Relaxed surfaces of YRh3O6 (P212121)

Miller indices refer to the conventional cell with roughly a = 9.0 Å, b = 9.2 Å, c = 10.7 Å. A slab's termination, or an adsorbate's site, needn't be the most stable one. Unless it was free, the lattice is the bulk crystal's, which may come from another functional.

A (100) slab (96 O, 48 Rh and 16 Y atoms), relaxed in r2SCAN:
160
Lattice="9.1712 0 0 0 10.8074 0 0 0 33.1135" pbc="T T F"
Y 2.055 0.797 7.986
Y 5.592 0.769 7.961
O 0.784 9.954 8.121
O 3.819 10.195 8.081
O 6.833 9.902 8.173
O 3.818 2.352 8.501
O 6.88 2.443 8.662
O 0.756 2.45 8.668
O 8.41 7.4 8.929
Rh 2.329 3.847 9.004
Rh 5.313 3.837 8.993
Rh 8.4 3.797 9.038
O 2.282 7.36 8.96
O 5.342 7.402 8.986
O 3.825 5.065 9.206
Rh 8.406 9.39 9.306
Rh 2.306 9.312 9.356
Rh 5.33 9.346 9.466
O 0.775 4.946 9.6
O 6.852 4.93 9.619
O 5.369 0.485 10.128
O 2.286 0.404 10.228
Rh 3.816 6.785 10.17
Rh 0.749 6.868 10.16
Rh 6.886 6.867 10.154
O 8.393 0.384 10.348
Rh 0.737 1.65 10.619
Rh 3.829 1.681 10.597
Rh 6.895 1.668 10.632
O 6.904 8.839 10.586
O 0.79 8.887 10.63
O 3.77 8.783 10.658
O 2.288 2.976 10.791
O 5.345 3.003 10.786
O 8.418 3.061 10.862
O 2.283 6.29 11.511
O 5.35 6.31 11.517
O 8.399 6.166 11.566
Y 0.986 4.526 11.904
Y 6.634 4.558 11.925
Y 2.51 9.797 12.193
Y 8.183 9.798 12.174
O 0.767 0.854 12.537
O 3.79 0.928 12.493
O 6.91 0.918 12.552
O 0.763 8.46 13.195
O 3.832 8.39 13.281
O 6.866 8.359 13.253
O 5.379 3.446 13.452
O 2.263 3.479 13.495
O 8.413 3.48 13.472
Rh 2.292 7.036 13.479
Rh 5.332 7.039 13.472
Rh 8.422 7.023 13.476
Rh 5.347 1.399 13.769
Rh 2.292 1.473 13.8
O 0.773 5.764 13.809
Rh 8.413 1.427 13.874
O 6.887 5.808 13.993
O 3.802 5.89 14.133
O 8.385 10.304 14.456
O 2.307 10.406 14.645
Rh 3.827 3.963 14.701
Rh 6.878 3.917 14.77
Rh 0.764 3.991 14.806
O 5.355 10.442 14.815
O 0.801 1.931 15.115
O 3.824 1.902 15.092
O 6.844 1.903 15.067
Rh 0.75 9.158 15.123
Rh 3.84 9.166 15.144
Rh 6.868 9.156 15.125
O 8.41 7.812 15.344
O 5.351 7.729 15.422
O 2.283 7.835 15.367
O 2.32 4.488 16.03
O 5.357 4.562 16.037
O 8.383 4.492 16.066
Y 3.602 6.361 16.414
Y 7.103 6.354 16.423
Y 2.068 0.95 16.69
Y 5.57 0.958 16.7
O 0.788 9.895 17.047
O 6.851 9.891 17.084
O 3.814 9.966 17.076
O 3.82 2.325 17.691
O 6.889 2.431 17.747
O 0.761 2.409 17.769
Rh 2.303 3.752 17.988
Rh 5.332 3.762 17.97
Rh 8.421 3.754 17.991
O 2.328 7.307 18.047
O 5.347 7.306 18.021
O 8.37 7.335 17.998
O 3.816 5.039 18.298
Rh 2.294 9.321 18.343
Rh 8.407 9.395 18.307
Rh 5.345 9.367 18.413
O 6.864 5.002 18.468
O 0.787 4.901 18.658
O 5.369 0.486 18.981
O 2.284 0.404 19.12
Rh 0.759 6.83 19.24
O 8.398 0.36 19.305
Rh 3.825 6.802 19.345
Rh 6.88 6.877 19.314
Rh 0.75 1.619 19.638
Rh 3.839 1.636 19.641
Rh 6.879 1.632 19.634
O 0.758 8.884 19.641
O 6.908 8.883 19.618
O 3.793 8.85 19.661
O 5.34 2.986 19.833
O 2.305 2.955 19.861
O 8.408 3.056 19.919
O 2.261 6.322 20.561
O 5.381 6.331 20.62
O 8.404 6.258 20.576
Y 0.989 4.394 20.94
Y 6.661 4.393 20.92
Y 8.186 9.929 21.209
Y 2.537 9.961 21.189
O 0.773 0.762 21.548
O 3.821 0.906 21.596
O 6.888 0.886 21.602
O 3.827 8.407 22.327
O 6.884 8.379 22.323
O 0.753 8.465 22.252
O 2.267 3.436 22.528
O 5.401 3.379 22.455
O 8.381 3.483 22.483
Rh 2.276 7.072 22.482
Rh 5.342 7.085 22.516
Rh 8.434 7.054 22.494
O 0.779 5.788 22.765
Rh 5.355 1.381 22.944
O 6.885 5.808 22.885
Rh 2.285 1.463 22.96
Rh 8.422 1.464 22.953
O 3.803 5.889 22.985
O 2.319 10.334 23.494
O 8.396 10.35 23.513
Rh 3.841 3.942 23.647
Rh 6.865 3.908 23.757
Rh 0.765 3.986 23.807
O 5.346 10.469 23.907
O 3.83 1.998 24.127
Rh 0.771 9.201 24.075
Rh 3.858 9.241 24.12
Rh 6.842 9.25 24.11
O 0.761 1.996 24.185
O 6.889 1.957 24.154
O 8.415 7.854 24.446
O 2.291 7.847 24.452
O 5.353 7.756 24.612
O 2.338 4.499 24.94
O 8.387 4.55 24.992
O 5.352 4.791 25.033
Y 7.116 6.2 25.127
Y 3.579 6.172 25.153

A (001) slab (48 O, 24 Rh and 8 Y atoms), relaxed in r2SCAN:
80
Lattice="9.0428 0 0 0 9.1712 0 0 0 25.3898" pbc="T T F"
O 8.76 0.759 7.817
O 9.004 3.766 7.842
O 9.006 6.918 7.856
O 6.402 2.286 8.243
O 6.442 5.349 8.241
O 6.393 8.394 8.247
Y 2.055 3.58 8.582
Rh 5.249 3.829 8.622
Rh 5.238 6.859 8.636
Y 2.069 7.105 8.605
Rh 5.196 0.755 8.65
Rh 8.249 2.24 8.949
O 3.614 5.333 8.945
Rh 8.244 8.448 8.946
O 3.793 2.298 8.973
Rh 8.289 5.342 8.954
O 3.786 8.396 8.993
O 1.131 5.337 9.821
O 1.045 2.257 9.915
O 1.031 8.443 9.905
O 7.928 3.849 10.341
O 7.925 6.822 10.323
O 7.824 0.785 10.536
O 5.195 3.791 10.645
O 5.157 6.895 10.647
O 5.19 0.763 10.661
Rh 3.936 2.287 11.093
Rh 3.987 5.343 11.143
Rh 0.732 0.751 11.213
Rh 0.731 3.834 11.191
Rh 0.73 6.866 11.186
Rh 3.924 8.409 11.164
Y 6.861 2.549 11.72
Y 6.879 8.159 11.685
O 2.697 0.78 11.786
O 2.719 6.86 11.779
O 2.694 3.802 11.853
O 0.066 8.378 12.338
O 0.251 2.312 12.438
O 0.426 5.352 12.466
O 4.947 8.405 12.923
O 4.772 2.273 12.952
O 4.587 5.379 13.052
O 7.215 0.784 13.536
O 7.219 3.806 13.604
O 7.24 6.897 13.611
Y 2.339 2.036 13.669
Y 2.357 5.598 13.704
Rh 5.253 0.752 14.198
Rh 5.253 3.835 14.176
Rh 8.445 5.348 14.225
Rh 5.251 6.891 14.204
Rh 8.509 8.414 14.247
Rh 8.457 2.299 14.296
O 0.673 0.794 14.745
O 0.669 3.822 14.729
O 0.636 6.861 14.743
O 3.303 3.801 14.853
O 3.406 0.737 15.048
O 3.403 6.934 15.066
O 5.567 2.329 15.474
O 5.553 5.314 15.484
O 5.652 8.42 15.569
Rh 3.727 2.345 16.441
O 8.315 2.288 16.417
Rh 3.722 5.309 16.444
O 8.307 5.361 16.396
Rh 3.767 8.415 16.436
O 8.135 8.424 16.445
Rh 0.675 3.831 16.74
Rh 0.728 0.757 16.768
Y 6.576 1.005 16.807
Y 6.591 6.652 16.785
Rh 0.716 6.898 16.754
O 1.881 2.299 17.146
O 1.872 5.363 17.143
O 1.921 8.408 17.149
O 4.483 0.819 17.548
O 4.484 6.839 17.534
O 4.239 3.827 17.572

A (011) slab (96 O, 48 Rh and 16 Y atoms), relaxed in r2SCAN with the first 58 atoms held:
160
Lattice="9.0428 0 0 0 14.1744 0 0 0 29.1277" pbc="T T F"
Rh 0.413 5.382 12.185
Rh 4.004 12.44 12.199
Y 6.925 11.972 12.31
O 6.263 2.586 12.504
O 7.301 9.712 12.55
O 5.55 7.107 12.712
O 0.165 11.738 12.767
O 7.924 14.143 12.762
O 3.997 4.556 12.867
Rh 8.22 2.037 12.996
O 8.211 6.782 13.039
Rh 5.345 9.137 13.012
O 5.329 13.817 13.027
O 3.741 1.853 13.202
Rh 3.679 6.509 13.202
O 0.78 8.904 13.16
Rh 0.819 13.607 13.196
O 5.046 11.096 13.332
O 8.878 3.893 13.409
O 1.059 1.433 13.508
O 3.463 8.534 13.524
Y 2.118 3.405 13.566
O 1.747 5.912 13.742
O 2.742 13.063 13.705
Rh 5.038 3.219 14.01
Rh 8.63 10.288 14.036
Rh 4.04 0.298 14.482
Rh 0.481 7.388 14.485
Y 6.646 6.851 14.643
O 7.296 11.738 14.813
O 6.301 4.604 14.87
Y 6.918 0.055 14.987
O 8.014 2.001 15.048
O 5.64 9.032 15.09
O 4.164 6.559 15.17
O 0.358 13.662 15.188
O 5.353 1.627 15.315
Rh 8.224 4.013 15.323
Rh 5.363 11.108 15.314
O 8.235 8.717 15.368
O 3.714 3.812 15.503
Rh 3.702 8.516 15.549
Rh 0.842 1.421 15.558
O 0.832 10.902 15.557
O 8.685 5.97 15.702
O 4.879 13.041 15.683
O 1.119 3.497 15.782
O 3.493 10.528 15.824
Y 2.397 12.474 15.885
O 1.779 7.925 16.002
O 2.774 0.791 16.059
Y 2.125 5.678 16.229
Rh 5.002 5.141 16.387
Rh 8.562 12.231 16.39
Rh 4.108 2.241 16.835
Rh 0.517 9.31 16.862
O 6.269 6.617 17.129
O 7.263 13.64 17.166
O 8.089 10.264 7.933
Y 6.867 1.147 8.002
O 7.214 5.99 8.001
O 6.383 13.047 8.001
O 4.133 0.627 8.196
O 5.622 3.079 8.172
O 0.406 7.704 8.176
Y 6.777 8.424 8.207
Rh 5.479 5.165 8.374
Rh 8.12 12.199 8.37
O 8.141 2.746 8.635
O 4.851 7.074 8.641
Rh 0.779 9.613 8.64
O 5.376 9.884 8.586
Rh 3.729 2.529 8.69
O 8.739 14.145 8.672
O 3.531 4.626 8.808
O 0.951 5.054 8.805
O 1.026 11.704 8.811
O 3.622 12.157 8.819
Y 2.474 6.712 8.959
O 1.864 2.025 9.091
Y 2.074 13.928 9.161
O 2.661 9.031 9.25
Rh 8.587 6.281 9.361
Rh 4.983 13.388 9.372
Rh 0.562 3.358 9.826
Rh 4.097 10.506 9.805
O 6.302 0.728 10.145
O 7.26 7.688 10.217
Y 6.717 3.234 10.333
O 5.554 5.189 10.343
O 8.007 12.231 10.33
O 4.39 2.729 10.503
O 0.418 9.687 10.545
Rh 8.229 0.081 10.655
O 8.289 4.742 10.69
Rh 5.319 7.168 10.664
O 5.314 11.852 10.73
O 3.689 13.984 10.849
Rh 3.7 4.57 10.876
O 0.819 6.964 10.88
Rh 0.809 11.625 10.855
O 8.589 2.004 11.033
O 3.395 6.618 11.12
O 4.683 9.03 11.11
O 1.038 13.629 11.157
O 2.747 11.076 11.335
O 1.776 4.024 11.374
Y 2.39 8.842 11.574
Rh 4.934 1.21 11.689
Rh 8.513 8.314 11.687
Y 6.586 9.094 17.28
O 7.966 4.028 17.368
O 5.561 11.112 17.378
O 4.315 8.642 17.504
O 0.545 1.425 17.551
O 8.215 10.62 17.595
O 5.295 3.627 17.723
Rh 8.201 6.045 17.683
Rh 5.313 13.109 17.708
O 3.669 5.731 17.812
Rh 0.801 3.383 17.877
Rh 3.673 10.558 17.859
O 3.377 12.598 17.885
O 0.741 12.888 17.86
O 8.527 7.996 18.031
O 4.696 0.806 18.125
O 0.988 5.416 18.186
O 2.76 2.759 18.325
O 1.729 9.981 18.356
Y 2.47 0.441 18.605
Rh 8.513 0.097 18.669
Rh 4.896 7.07 18.725
Rh 3.974 4.166 19.226
Rh 0.307 11.331 19.171
Y 6.829 3.939 19.34
O 7.303 1.552 19.505
O 6.306 8.415 19.507
O 7.935 5.975 19.711
O 5.477 13.111 19.71
O 0.117 3.534 19.79
O 3.987 10.688 19.825
Rh 5.376 0.989 20.001
Rh 8.332 8.022 20.008
O 5.144 5.618 20.072
O 8.357 12.74 20.074
O 0.808 0.558 20.163
Rh 0.848 5.388 20.186
O 5.082 2.902 20.357
O 8.922 9.853 20.462
O 3.623 0.312 20.582
O 2.701 4.916 20.587
O 1.292 7.362 20.575
Y 2.09 9.523 20.555
Rh 3.822 12.516 20.629
Rh 3.456 6.714 20.711
Rh 5.37 9.669 20.707
Rh 8.687 1.972 20.911
Rh 1.098 12.912 20.948
O 4.002 8.457 21.377
O 2.283 11.615 21.635

A (101) slab (96 O, 48 Rh and 16 Y atoms), relaxed in r2SCAN with the first 59 atoms held:
160
Lattice="9.1712 0 0 0 14.0916 0 0 0 28.8409" pbc="T T F"
Rh 0.748 6.098 12.309
Rh 3.836 6.122 12.299
Rh 6.889 6.121 12.303
Rh 2.303 8.798 12.397
Rh 5.334 8.82 12.391
Rh 8.421 8.797 12.401
Y 3.603 11.818 12.864
Y 7.104 11.806 12.862
O 8.41 13.617 12.948
O 5.352 13.505 12.972
O 2.282 13.622 12.992
O 0.774 4.242 13.275
O 3.799 4.318 13.297
O 6.908 4.3 13.331
O 2.304 6.984 13.333
O 5.347 7.028 13.33
O 8.405 7.024 13.444
O 3.814 9.593 13.452
O 0.787 9.257 13.639
O 6.866 9.457 13.555
Rh 0.75 0.7 13.657
Rh 3.838 0.694 13.683
Rh 6.868 0.696 13.66
O 8.385 1.999 13.892
O 2.305 1.952 14.103
O 5.357 1.874 14.256
Rh 5.351 3.891 14.585
Rh 8.415 3.848 14.685
Rh 2.295 3.923 14.66
O 2.321 11.504 14.717
O 5.343 11.518 14.693
O 8.371 11.558 14.694
Y 0.983 7.428 15.085
Y 6.653 7.432 15.097
Rh 0.756 10.364 15.319
Rh 3.82 10.273 15.378
Rh 6.876 10.352 15.397
O 0.787 0.036 15.61
O 6.849 0.006 15.633
O 3.812 0.071 15.681
O 2.265 5.659 15.722
O 5.386 5.672 15.665
O 8.414 5.681 15.704
O 3.828 3.435 15.932
O 6.851 3.457 15.913
O 0.8 3.444 15.971
O 8.398 9.045 15.955
O 2.263 9.11 16.002
O 5.372 9.08 16.026
Rh 2.291 12.856 16.238
Rh 5.342 12.844 16.317
Rh 8.406 12.935 16.257
Y 2.067 1.684 16.538
Y 5.568 1.688 16.55
O 3.786 11.65 16.941
O 0.757 11.69 16.943
O 6.906 11.704 16.919
Rh 6.88 5.193 16.976
Rh 3.829 5.268 16.951
Rh 4.457 9.966 7.397
O 8.335 12.356 7.407
Rh 1.98 10.151 7.466
O 2.303 3.277 7.806
O 5.343 3.292 7.846
O 8.427 3.339 7.782
Rh 8.479 10.428 8.058
Rh 0.757 2.185 8.389
Rh 6.894 2.196 8.402
Y 0.931 13.279 8.364
Rh 3.828 2.122 8.466
Y 6.649 13.184 8.482
O 5.289 11.377 8.616
O 6.847 5.798 8.774
O 0.825 5.879 8.826
O 0.77 9.227 8.773
O 7.103 9.229 8.804
O 2.314 11.475 8.83
O 3.839 5.967 8.891
O 8.386 0.701 8.976
O 2.303 0.841 9.024
O 5.362 0.874 9.052
O 4.006 9.097 9.072
Rh 2.303 4.641 9.342
Rh 8.428 4.713 9.331
Rh 5.359 4.628 9.413
Y 5.701 7.525 9.517
Y 2.134 7.503 9.563
O 6.93 3.44 9.938
Rh 6.809 10.796 9.922
O 3.798 3.399 9.966
Rh 3.834 10.995 10.043
O 0.786 3.426 10.071
Rh 0.757 10.897 10.083
O 0.732 12.95 10.495
O 6.876 12.883 10.657
O 3.799 12.892 10.775
Rh 2.279 0.095 11.03
Rh 5.332 0.117 11.033
Rh 8.405 0.106 11.024
O 5.38 5.692 11.094
O 2.287 5.423 11.208
O 8.4 5.326 11.261
O 0.779 7.899 11.341
O 3.819 7.907 11.28
O 8.332 10.517 11.287
O 6.881 7.938 11.357
O 2.337 10.612 11.411
O 5.33 10.688 11.492
O 3.805 1.281 11.715
O 6.868 1.29 11.689
O 0.756 1.381 11.705
Y 2.51 3.112 11.837
Y 8.194 3.101 11.834
Rh 0.765 5.227 17.021
O 0.766 7.235 17.363
O 6.885 7.154 17.497
O 3.796 7.107 17.717
O 5.362 14.028 17.934
Rh 2.275 8.397 17.982
Rh 5.336 8.363 18.014
Rh 8.42 8.391 17.971
O 2.319 13.875 17.981
O 8.357 13.788 18.069
O 3.836 2.204 18.208
O 0.771 2.181 18.291
O 2.308 4.819 18.253
O 8.405 4.815 18.276
O 5.349 4.914 18.339
O 6.841 2.258 18.352
O 3.823 9.504 18.719
O 6.877 9.514 18.688
O 0.745 9.602 18.662
Rh 0.743 0.344 19.134
Y 2.583 11.572 19.099
Y 8.138 11.588 19.103
Rh 3.866 0.397 19.217
Rh 6.851 0.38 19.226
Rh 8.44 3.077 19.349
Rh 2.263 3.076 19.368
Rh 5.333 3.123 19.385
Y 3.543 5.98 19.731
Y 7.121 5.962 19.697
O 0.782 12.545 19.804
O 8.423 7.74 19.94
O 5.352 7.442 19.987
O 2.242 7.743 19.964
O 2.302 1.214 20.099
O 8.397 1.213 20.116
O 3.945 12.855 20.091
O 6.75 12.853 20.11
O 5.347 1.288 20.21
O 0.763 3.756 20.329
O 3.781 3.928 20.403
O 6.9 3.926 20.399
Rh 0.75 9.041 20.552
Rh 3.832 8.979 20.627
Rh 6.846 8.995 20.606
O 2.331 10.183 20.936
O 8.348 10.191 20.934
O 5.342 9.859 21.325
